Relaxed structures: Fm-3m BaO(100) on Ibam SiS2(110)

4 cells of BaO(100) on 2 of SiS2(110), with [001] along [001]; the film is strained by +0.1% and −0.2% in the plane and +0.3% along its normal. The learned potential PET-MAD placed the film on the substrate, for up to three pairs of terminations. DFT then relaxed up to 6 Å on each side of the interface, with the rest of the substrate held and the rest of the film rigid, and the same atoms of each slab alone.

The interface (28 Ba, 28 O, 32 S and 16 Si atoms), relaxed in r2SCAN+rVV10:
104
Lattice="5.5245 0 0 0 11.0119 0 0 0 50.4" pbc="T T F"
S 5.522 2.63 6.644
S 2.76 8.136 6.644
S 2.758 4.526 7.876
S 5.52 10.031 7.876
Si 1.377 2.942 8.239
Si 4.142 2.942 8.238
Si 1.38 8.448 8.238
Si 4.139 8.447 8.239
S 2.76 1.352 8.578
S 5.523 6.858 8.578
S 5.521 3.262 9.831
S 2.759 8.768 9.831
S 2.762 5.273 11.516
S 0 10.779 11.516
S 2.762 1.712 12.659
S 0 7.218 12.659
Si 1.381 0.148 13.094
Si 4.143 0.148 13.094
Si 1.381 5.654 13.094
Si 4.143 5.654 13.094
S 0 4.09 13.529
S 2.762 9.596 13.529
S 0 0.529 14.672
S 2.762 6.035 14.672
S 2.762 2.446 16.326
S 0 7.952 16.326
S 0 4.391 17.47
S 2.762 9.897 17.47
Si 1.381 2.827 17.904
Si 4.143 2.827 17.904
Si 1.381 8.333 17.904
Si 4.143 8.333 17.904
S 0 1.263 18.339
S 2.762 6.769 18.339
S 2.762 3.206 19.485
S 0 8.711 19.486
S 5.463 5.119 21.125
S 2.757 10.629 21.123
S 5.497 1.559 22.333
S 2.72 7.066 22.326
Si 1.317 5.506 22.709
Si 4.081 5.467 22.716
Si 1.376 11.009 22.707
Si 4.136 10.971 22.719
S 2.68 3.92 23.158
S 0.012 9.422 23.152
S 2.755 0.322 24.299
S 5.459 5.851 24.294
Ba 4.062 1.946 27.173
Ba 1.314 4.667 27.195
Ba 4.053 7.449 27.169
Ba 1.275 10.174 27.188
O 1.276 1.924 27.327
O 4.032 4.709 27.331
O 1.312 7.431 27.324
O 4.084 10.214 27.329
O 4.052 1.941 29.832
O 4.057 7.446 29.829
O 1.291 10.184 29.847
Ba 1.294 1.926 29.914
O 1.293 4.678 29.851
Ba 4.061 4.69 29.916
Ba 1.292 7.434 29.912
Ba 4.049 10.195 29.913
O 1.293 1.933 32.689
Ba 4.055 1.933 32.689
Ba 1.293 4.686 32.689
O 4.055 4.686 32.689
O 1.293 7.439 32.689
Ba 4.055 7.439 32.689
Ba 1.293 10.192 32.689
O 4.055 10.192 32.689
Ba 1.293 1.933 35.455
O 4.055 1.933 35.455
O 1.293 4.686 35.455
Ba 4.055 4.686 35.455
Ba 1.293 7.439 35.455
O 4.055 7.439 35.455
O 1.293 10.192 35.455
Ba 4.055 10.192 35.455
O 1.293 1.933 38.22
Ba 4.055 1.933 38.22
Ba 1.293 4.686 38.22
O 4.055 4.686 38.22
O 1.293 7.439 38.22
Ba 4.055 7.439 38.22
Ba 1.293 10.192 38.22
O 4.055 10.192 38.22
Ba 1.295 1.936 40.999
Ba 4.058 4.689 40.999
Ba 1.295 7.442 40.999
Ba 4.058 10.195 40.999
O 4.044 1.932 41.058
O 1.282 4.685 41.058
O 4.044 7.438 41.058
O 1.282 10.191 41.058
O 1.289 1.919 43.592
O 4.051 4.672 43.592
O 1.289 7.425 43.592
O 4.051 10.178 43.592
Ba 4.054 1.931 43.73
Ba 1.292 4.684 43.73
Ba 4.054 7.436 43.73
Ba 1.292 10.189 43.73

The strained slab of Fm-3m BaO(100) alone (28 Ba and 28 O atoms), relaxed in r2SCAN+rVV10:
56
Lattice="5.5245 0 0 0 11.0119 0 0 0 30.24" pbc="T T F"
Ba 4.056 1.938 6.857
Ba 1.292 4.691 6.857
Ba 4.055 7.444 6.857
Ba 1.294 10.197 6.857
O 1.278 1.926 6.994
O 4.046 4.681 6.994
O 1.279 7.431 6.994
O 4.04 10.187 6.994
O 4.053 1.937 9.502
O 1.291 4.689 9.502
O 4.053 7.443 9.502
O 1.291 10.195 9.502
Ba 1.293 1.937 9.583
Ba 4.055 4.691 9.583
Ba 1.293 7.444 9.583
Ba 4.056 10.197 9.583
O 1.293 1.939 12.361
Ba 4.056 1.939 12.361
Ba 1.293 4.692 12.361
O 4.056 4.692 12.361
O 1.293 7.445 12.361
Ba 4.056 7.445 12.361
Ba 1.293 10.198 12.361
O 4.056 10.198 12.361
Ba 1.293 1.939 15.127
O 4.056 1.939 15.127
O 1.293 4.692 15.127
Ba 4.056 4.692 15.127
Ba 1.293 7.445 15.127
O 4.056 7.445 15.127
O 1.293 10.198 15.127
Ba 4.056 10.198 15.127
O 1.293 1.939 17.892
Ba 4.056 1.939 17.892
Ba 1.293 4.692 17.892
O 4.056 4.692 17.892
O 1.293 7.445 17.892
Ba 4.056 7.445 17.892
Ba 1.293 10.198 17.892
O 4.056 10.198 17.892
Ba 1.296 1.941 20.671
O 4.045 1.937 20.73
O 1.283 4.691 20.73
Ba 4.058 4.694 20.671
Ba 1.296 7.447 20.671
O 4.045 7.444 20.73
O 1.283 10.196 20.73
Ba 4.058 10.2 20.671
O 1.29 1.924 23.264
O 4.052 4.677 23.264
O 1.29 7.43 23.264
O 4.052 10.183 23.264
Ba 4.055 1.936 23.402
Ba 1.292 4.689 23.402
Ba 4.055 7.442 23.402
Ba 1.292 10.195 23.402
